Relaxed structures from a DFT study of Bi on Si's site at the 30° Shockley partial in Si (Fd-3m)

They can include metastable forms and reference structures, such as a clean host or a free molecule. Learned potentials proposed many of the starting structures, and made any amorphous part.

The defect in the dipole's cell (BiSi575, net moment 1 μB), relaxed in r2SCAN:
576
Lattice="20.5541 -18.8822 0.9265 19.5229 18.8822 -0.7957 0 0 15.3992" pbc="T T T"
Si 11.993 9.031 -0.319
Si 27.566 9.824 -0.267
Si 16.5 5.887 -0.151
Si 25.381 6.671 -0.17
Si 25.361 9.02 -0.182
Si 14.234 9.81 -0.205
Si 14.262 12.178 -0.186
Si 16.55 3.531 -0.084
Si 23.222 3.528 -0.064
Si 23.171 5.881 -0.122
Si 18.725 6.666 -0.122
Si 18.708 9.022 -0.14
Si 20.931 9.805 -0.134
Si 20.942 12.162 -0.108
Si 16.506 12.948 -0.118
Si 23.161 12.948 -0.133
Si 23.198 15.305 -0.069
Si 21.015 2.739 -0.042
Si 16.57 15.305 -0.047
Si 18.813 16.104 -0.02
Si 12.38 -0.411 0.141
Si 18.912 -0.399 0.082
Si 14.551 0.389 0.069
Si 21.117 0.385 0.064
Si 12.422 -2.779 0.266
Si 25.735 -2.755 0.265
Si 28.082 -6.665 0.407
Si 10.288 -6.036 0.434
Si 10.284 -3.727 0.435
Si 30.319 -5.837 0.505
Si 30.317 -3.445 0.454
Si 8.047 -6.726 0.552
Si 5.88 -2.77 0.668
Si 32.593 -2.703 0.812
Si 5.96 -0.39 0.842
Si 3.798 0.411 0.931
Si 39.593 -0.413 1.07
Si 37.413 0.394 1.125
Si 32.857 -0.357 1.234
Si 4.069 2.765 1.158
Si 6.336 3.531 1.241
Si 6.379 5.895 1.318
Si 33.12 3.592 1.413
Si 33.134 5.935 1.47
Si 8.627 6.648 1.518
Si 30.901 2.889 1.646
Si 28.673 6.769 1.649
Si 10.876 9.842 1.578
Si 9.188 -0.624 1.715
Si 10.951 2.695 1.68
Si 13.137 5.88 1.68
Si 15.359 9.027 1.733
Si 28.674 9.094 1.651
Si 13.174 3.517 1.762
Si 26.538 3.546 1.803
Si 19.841 5.88 1.813
Si 26.494 5.902 1.751
Si 15.368 6.666 1.758
Si 22.058 6.664 1.804
Si 22.037 9.016 1.788
Si 17.592 9.805 1.782
Si 24.253 9.8 1.752
Si 24.254 12.149 1.775
Si 17.613 12.163 1.808
Si 19.842 12.95 1.827
Si 17.678 2.743 1.865
Si 24.337 2.747 1.868
Si 19.895 3.526 1.873
Si 19.898 15.306 1.896
Si 22.122 16.105 1.881
Si 15.596 -0.4 2.043
Si 22.226 -0.405 2.005
Si 28.829 -0.38 1.964
Si 11.247 0.368 2.037
Si 17.801 0.391 2.006
Si 24.411 0.393 1.994
Si 17.975 -16.117 2.087
Si 20.198 -15.319 2.073
Si 20.243 -12.962 2.147
Si 20.169 -3.54 2.117
Si 15.724 -2.753 2.129
Si 22.383 -2.757 2.127
Si 15.82 -12.161 2.199
Si 22.472 -12.179 2.166
Si 15.819 -9.812 2.228
Si 22.485 -9.82 2.196
Si 18.035 -9.029 2.191
Si 24.718 -9.042 2.245
Si 18.01 -6.677 2.18
Si 24.704 -6.68 2.225
Si 13.57 -5.903 2.243
Si 20.226 -5.894 2.172
Si 13.527 -3.551 2.192
Si 26.893 -3.529 2.226
Si 26.935 -5.892 2.304
Si 9.171 -2.883 2.326
Si 29.118 -2.706 2.311
Si 30.903 0.62 2.254
Si 29.201 -9.852 2.403
Si 11.385 -9.059 2.351
Si 11.375 -6.722 2.372
Si 31.45 -6.657 2.462
Si 6.941 -5.953 2.497
Si 6.962 -3.615 2.543
Si 33.7 -5.9 2.651
Si 33.746 -3.533 2.718
Si 7.26 0.366 2.695
Si 36.02 -2.776 2.806
Si 2.747 -0.409 2.855
Si 0.568 0.398 2.904
Si 36.314 -0.423 3.024
Si 34.148 0.376 3.096
Si 7.48 2.706 3.15
Si 34.204 2.757 3.293
Si 32.029 6.713 3.416
Si 9.749 3.433 3.537
Si 29.795 3.721 3.548
Si 9.754 5.825 3.477
Si 11.994 9.03 3.531
Si 29.786 6.032 3.551
Si 11.989 6.649 3.578
Si 14.233 9.811 3.644
Si 27.568 9.839 3.597
Si 14.317 2.737 3.729
Si 27.656 2.77 3.724
Si 16.495 5.883 3.7
Si 23.175 5.885 3.732
Si 18.721 6.665 3.73
Si 25.384 6.677 3.682
Si 18.707 9.022 3.711
Si 25.364 9.028 3.67
Si 20.931 9.806 3.717
Si 14.257 12.179 3.661
Si 20.948 12.163 3.742
Si 16.5 12.95 3.733
Si 23.17 12.95 3.717
Si 21.02 2.742 3.81
Si 16.543 3.526 3.769
Si 23.227 3.532 3.788
Si 16.558 15.308 3.804
Si 23.22 15.308 3.779
Si 18.799 16.104 3.831
Si 18.936 -0.398 3.932
Si 25.525 -0.398 3.93
Si 14.438 0.387 3.95
Si 21.133 0.389 3.922
Si 27.703 0.403 3.866
Si 21.287 -16.115 3.989
Si 16.888 -15.317 4.034
Si 23.526 -15.319 4.018
Si 19.05 -2.751 4.032
Si 12.226 -0.427 4.047
Si 16.919 -12.96 4.105
Si 23.58 -12.961 4.093
Si 19.138 -12.173 4.08
Si 19.144 -9.817 4.112
Si 21.368 -9.034 4.118
Si 21.347 -6.678 4.105
Si 16.899 -5.894 4.106
Si 23.573 -5.898 4.134
Si 16.844 -3.541 4.055
Si 23.519 -3.542 4.071
Si 12.415 -2.773 4.123
Si 25.739 -2.746 4.115
Si 25.821 -12.186 4.16
Si 12.508 -9.837 4.241
Si 25.844 -9.819 4.183
Si 14.712 -9.03 4.162
Si 14.69 -6.681 4.155
Si 28.084 -9.039 4.3
Si 28.092 -6.659 4.254
Si 10.243 -5.91 4.293
Si 30.331 -5.839 4.35
Si 10.225 -3.55 4.3
Si 30.345 -3.451 4.291
Si 8.039 -6.705 4.413
Si 5.923 -2.792 4.513
Si 32.634 -2.734 4.642
Si 6.142 -0.43 4.637
Si 3.937 0.391 4.746
Si 30.938 0.62 4.72
Si 39.531 -0.411 4.937
Si 33 -0.401 4.982
Si 37.35 0.394 4.99
Si 4.088 2.756 5
Si 6.35 3.521 5.076
Si 33.139 3.613 5.239
Si 6.387 5.889 5.159
Si 33.142 5.95 5.317
Si 30.937 2.873 5.377
Si 8.632 6.647 5.363
Si 10.876 9.842 5.428
Si 10.923 2.681 5.545
Si 13.127 5.87 5.534
Si 28.688 6.74 5.504
Si 28.682 9.072 5.504
Si 13.158 3.502 5.617
Si 26.544 3.544 5.65
Si 26.499 5.899 5.601
Si 15.361 6.661 5.608
Si 15.356 9.023 5.581
Si 22.036 9.017 5.64
Si 17.59 9.805 5.632
Si 24.25 9.798 5.605
Si 24.25 12.146 5.632
Si 28.998 -0.35 5.72
Si 17.68 2.745 5.713
Si 24.345 2.745 5.719
Si 19.896 3.528 5.721
Si 19.842 5.882 5.663
Si 22.058 6.665 5.655
Si 17.612 12.164 5.656
Si 19.842 12.951 5.674
Si 19.899 15.309 5.74
Si 22.127 16.107 5.722
Si 17.815 0.393 5.834
Si 24.444 0.392 5.848
Si 17.968 -16.117 5.941
Si 20.192 -15.317 5.927
Si 15.623 -0.401 5.851
Si 22.245 -0.402 5.865
Si 20.24 -12.96 5.998
Si 15.828 -12.155 6.044
Si 22.469 -12.172 6.018
Si 22.488 -9.813 6.046
Si 18.038 -9.026 6.042
Si 18.012 -6.673 6.033
Si 20.229 -5.891 6.023
Si 13.531 -3.556 6.041
Si 20.172 -3.537 5.969
Si 15.727 -2.755 5.971
Si 22.388 -2.755 5.977
Si 11.092 0.349 5.988
Si 15.823 -9.806 6.077
Si 24.721 -9.033 6.095
Si 24.715 -6.669 6.073
Si 13.574 -5.908 6.084
Si 26.949 -5.877 6.149
Si 26.919 -3.509 6.069
Si 29.156 -2.686 6.14
Si 11.386 -9.066 6.17
Si 11.377 -6.73 6.17
Si 29.202 -9.853 6.251
Si 31.448 -6.658 6.314
Si 9.145 -2.873 6.307
Si 6.934 -5.952 6.363
Si 6.944 -3.617 6.429
Si 33.699 -5.909 6.506
Si 33.746 -3.545 6.576
Si 7.101 0.395 6.649
Si 36.009 -2.772 6.662
Si 2.785 -0.405 6.655
Si 0.591 0.397 6.718
Si 36.224 -0.41 6.891
Si 34.042 0.416 6.942
Si 9.148 -0.621 6.963
Si 7.452 2.726 7.02
Si 34.179 2.779 7.139
Si 9.747 5.831 7.331
Si 32.029 6.725 7.262
Si 9.735 3.443 7.393
Si 29.844 3.589 7.361
Si 29.821 5.938 7.381
Si 11.984 6.652 7.429
Si 11.992 9.032 7.382
Si 27.568 9.821 7.442
Si 16.498 5.889 7.55
Si 25.383 6.67 7.53
Si 25.362 9.018 7.519
Si 14.234 9.807 7.494
Si 14.26 12.173 7.511
Si 14.329 2.737 7.576
Si 27.671 2.764 7.568
Si 16.548 3.533 7.618
Si 23.225 3.529 7.634
Si 23.172 5.881 7.58
Si 18.723 6.667 7.58
Si 18.706 9.023 7.561
Si 20.929 9.807 7.568
Si 20.94 12.163 7.593
Si 23.159 12.949 7.569
Si 16.502 12.953 7.582
Si 23.197 15.305 7.632
Si 25.636 -0.391 7.748
Si 27.86 0.414 7.669
Si 21.017 2.739 7.658
Si 16.561 15.313 7.654
Si 18.805 16.106 7.679
Si 21.292 -16.116 7.834
Si 12.378 -0.411 7.842
Si 18.91 -0.399 7.785
Si 14.547 0.39 7.771
Si 21.115 0.386 7.767
Si 16.876 -15.316 7.885
Si 23.532 -15.323 7.859
Si 23.582 -12.964 7.937
Si 19.135 -12.173 7.932
Si 16.837 -3.538 7.905
Si 23.532 -3.535 7.917
Si 19.044 -2.752 7.881
Si 16.914 -12.959 7.955
Si 25.825 -12.193 8.004
Si 19.146 -9.816 7.962
Si 25.845 -9.824 8.03
Si 14.707 -9.031 8.012
Si 21.37 -9.032 7.968
Si 14.681 -6.682 8.007
Si 21.354 -6.674 7.953
Si 16.891 -5.891 7.957
Si 23.581 -5.893 7.982
Si 12.422 -2.779 7.966
Si 25.759 -2.743 7.957
Si 12.493 -9.814 8.09
Si 28.084 -9.041 8.148
Si 28.089 -6.66 8.103
Si 10.288 -6.037 8.135
Si 10.284 -3.728 8.136
Si 30.336 -3.448 8.14
Si 30.326 -5.839 8.201
Si 8.049 -6.728 8.259
Si 5.879 -2.768 8.371
Si 32.618 -2.748 8.498
Si 5.961 -0.389 8.545
Si 3.799 0.411 8.634
Si 32.911 -0.408 8.818
Si 39.555 -0.409 8.766
Si 37.36 0.393 8.818
Si 4.068 2.765 8.859
Si 6.336 3.531 8.941
Si 6.378 5.895 9.017
Si 33.135 3.624 9.1
Si 33.138 5.958 9.165
Si 8.627 6.648 9.218
Si 30.932 2.891 9.299
Si 28.705 6.709 9.325
Si 28.689 9.05 9.341
Si 10.874 9.842 9.28
Si 9.189 -0.625 9.417
Si 10.951 2.695 9.38
Si 13.135 5.881 9.381
Si 26.505 5.894 9.444
Si 15.357 9.03 9.435
Si 30.955 0.605 9.458
Si 13.173 3.518 9.463
Si 26.545 3.541 9.491
Si 19.841 5.88 9.512
Si 15.366 6.669 9.459
Si 22.058 6.663 9.504
Si 22.037 9.016 9.488
Si 17.59 9.808 9.482
Si 24.253 9.798 9.452
Si 24.255 12.148 9.475
Si 17.609 12.166 9.508
Si 19.838 12.952 9.527
Si 24.47 0.387 9.65
Si 17.678 2.743 9.564
Si 24.347 2.741 9.559
Si 19.895 3.526 9.571
Si 19.892 15.309 9.595
Si 22.117 16.106 9.58
Si 15.594 -0.401 9.743
Si 22.265 -0.403 9.684
Si 28.9 -0.394 9.668
Si 11.247 0.369 9.738
Si 17.798 0.39 9.706
Si 17.963 -16.118 9.789
Si 20.19 -15.321 9.773
Si 20.24 -12.963 9.847
Si 20.174 -3.537 9.814
Si 15.723 -2.755 9.829
Si 22.39 -2.755 9.819
Si 15.827 -12.154 9.896
Si 22.47 -12.179 9.865
Si 15.822 -9.807 9.926
Si 22.486 -9.819 9.895
Si 18.038 -9.026 9.89
Si 24.719 -9.04 9.943
Si 18.013 -6.674 9.878
Si 24.709 -6.678 9.923
Si 13.569 -5.907 9.942
Si 20.23 -5.891 9.869
Si 13.526 -3.554 9.892
Si 26.906 -3.526 9.92
Si 11.387 -9.067 10.048
Si 26.942 -5.89 10.001
Si 9.171 -2.884 10.027
Si 29.141 -2.721 10.006
Si 29.2 -9.852 10.102
Si 11.375 -6.729 10.071
Si 31.446 -6.657 10.166
Si 6.942 -5.953 10.199
Si 6.962 -3.615 10.244
Si 33.699 -5.914 10.353
Si 33.748 -3.554 10.423
Si 7.261 0.367 10.395
Si 36.009 -2.77 10.51
Si 2.734 -0.408 10.55
Si 0.549 0.399 10.596
Si 36.242 -0.407 10.726
Si 34.058 0.419 10.748
Si 7.48 2.708 10.849
Si 34.177 2.782 10.992
Si 32.03 6.703 11.121
Si 9.749 3.435 11.236
Si 29.797 3.642 11.226
Si 9.753 5.826 11.177
Si 29.8 5.972 11.249
Si 11.992 9.032 11.233
Si 11.988 6.651 11.278
Si 14.231 9.815 11.348
Si 27.578 9.818 11.283
Si 14.317 2.736 11.429
Si 27.641 2.768 11.424
Si 16.494 5.884 11.4
Si 23.18 5.881 11.426
Si 18.72 6.665 11.429
Si 25.391 6.672 11.376
Si 18.707 9.022 11.41
Si 25.368 9.023 11.366
Si 20.931 9.806 11.415
Si 14.253 12.184 11.37
Si 20.947 12.164 11.44
Si 16.497 12.953 11.433
Si 23.169 12.951 11.415
Si 27.724 0.412 11.529
Si 21.024 2.74 11.504
Si 16.543 3.526 11.468
Si 23.232 3.527 11.48
Si 16.554 15.312 11.505
Si 23.219 15.309 11.477
Si 18.794 16.106 11.532
Si 18.949 -0.398 11.621
Si 25.545 -0.404 11.608
Si 14.438 0.386 11.65
Si 21.151 0.387 11.602
Si 21.281 -16.116 11.689
Si 16.874 -15.318 11.737
Si 23.522 -15.321 11.717
Si 19.052 -2.752 11.728
Si 12.227 -0.429 11.747
Si 16.913 -12.96 11.807
Si 23.577 -12.962 11.792
Si 19.134 -12.175 11.781
Si 19.142 -9.818 11.811
Si 21.366 -9.036 11.816
Si 21.346 -6.679 11.802
Si 16.9 -5.895 11.805
Si 23.571 -5.902 11.831
Si 16.845 -3.542 11.753
Si 23.518 -3.544 11.766
Si 12.416 -2.775 11.823
Si 25.74 -2.755 11.807
Si 25.819 -12.188 11.859
Si 12.505 -9.844 11.943
Si 25.842 -9.822 11.882
Si 14.71 -9.035 11.862
Si 14.69 -6.685 11.855
Si 28.082 -9.041 11.999
Si 28.087 -6.662 11.956
Si 10.245 -5.915 11.992
Si 10.226 -3.555 11.999
Si 30.337 -3.446 12
Si 8.044 -6.72 12.106
Si 30.326 -5.837 12.057
Si 5.921 -2.79 12.211
Si 32.631 -2.749 12.343
Si 6.139 -0.429 12.333
Si 3.933 0.392 12.439
Si 39.512 -0.408 12.629
Si 33.041 -0.439 12.668
Si 37.324 0.395 12.683
Si 4.087 2.756 12.698
Si 6.349 3.521 12.774
Si 6.386 5.889 12.859
Si 33.138 3.623 12.965
Si 33.145 5.958 13.028
Si 8.632 6.648 13.063
Si 10.875 9.845 13.13
Si 10.924 2.681 13.245
Si 30.903 3.022 13.156
Si 13.127 5.87 13.233
Si 28.695 6.721 13.198
Si 28.685 9.058 13.195
Si 13.159 3.502 13.316
Si 26.498 5.898 13.3
Si 15.361 6.661 13.308
Si 22.061 6.662 13.349
Si 15.356 9.024 13.282
Si 22.037 9.015 13.336
Si 17.59 9.804 13.33
Si 24.252 9.797 13.301
Si 24.251 12.145 13.328
Si 17.683 2.744 13.41
Si 24.339 2.742 13.416
Si 19.898 3.526 13.418
Si 26.535 3.545 13.354
Si 19.844 5.88 13.359
Si 17.613 12.164 13.354
Si 19.843 12.951 13.372
Si 19.9 15.309 13.437
Si 22.127 16.108 13.42
Si 28.66 -0.468 13.496
Si 15.629 -0.402 13.547
Si 17.824 0.391 13.526
Si 24.442 0.388 13.532
Si 17.956 -16.119 13.643
Si 20.184 -15.322 13.627
Si 22.244 -0.404 13.552
Si 20.233 -12.965 13.698
Si 22.462 -12.18 13.717
Si 15.831 -12.149 13.75
Si 22.478 -9.824 13.746
Si 18.039 -9.024 13.742
Si 18.012 -6.673 13.733
Si 20.228 -5.892 13.722
Si 13.533 -3.557 13.74
Si 20.171 -3.538 13.666
Si 15.729 -2.756 13.67
Si 22.387 -2.757 13.673
Si 11.092 0.349 13.687
Si 15.824 -9.803 13.779
Si 24.71 -9.049 13.795
Si 24.693 -6.692 13.773
Si 13.574 -5.91 13.784
Si 26.871 -3.559 13.772
Si 11.387 -9.071 13.871
Si 11.378 -6.734 13.87
Si 26.922 -5.915 13.853
Si 29.091 -2.755 13.851
Si 29.202 -9.851 13.951
Si 31.447 -6.654 14.019
Si 9.146 -2.874 14.004
Bi 30.994 0.546 14
Si 6.936 -5.956 14.053
Si 6.945 -3.62 14.123
Si 33.694 -5.893 14.216
Si 33.736 -3.522 14.293
Si 2.785 -0.404 14.347
Si 7.099 0.396 14.346
Si 36.013 -2.774 14.369
Si 0.592 0.397 14.407
Si 36.272 -0.421 14.623
Si 9.146 -0.621 14.659
Si 34.088 0.367 14.693
Si 7.452 2.726 14.719
Si 34.176 2.75 14.851
Si 9.747 5.832 15.031
Si 32.023 6.725 14.976
Si 9.735 3.443 15.092
Si 29.804 3.672 15.134
Si 29.793 6 15.13
Si 11.985 6.651 15.129
Si 14.331 2.736 15.275
Si 27.648 2.763 15.274
Si 27.692 0.399 15.43
Si 21.292 -16.117 15.531
Si 25.518 -0.404 15.496
Si 16.867 -15.323 15.59
Si 23.532 -15.324 15.557
Si 23.582 -12.965 15.636
Si 19.132 -12.178 15.633
Si 16.839 -3.537 15.605
Si 23.515 -3.546 15.621
Si 19.046 -2.752 15.581
Si 16.911 -12.964 15.659
Si 25.824 -12.195 15.704
Si 19.142 -9.82 15.663
Si 25.843 -9.827 15.73
Si 14.707 -9.029 15.714
Si 21.365 -9.038 15.669
Si 14.682 -6.681 15.708
Si 21.345 -6.681 15.655
Si 16.892 -5.891 15.657
Si 23.569 -5.903 15.684
Si 12.494 -9.813 15.796
Si 28.082 -9.044 15.85
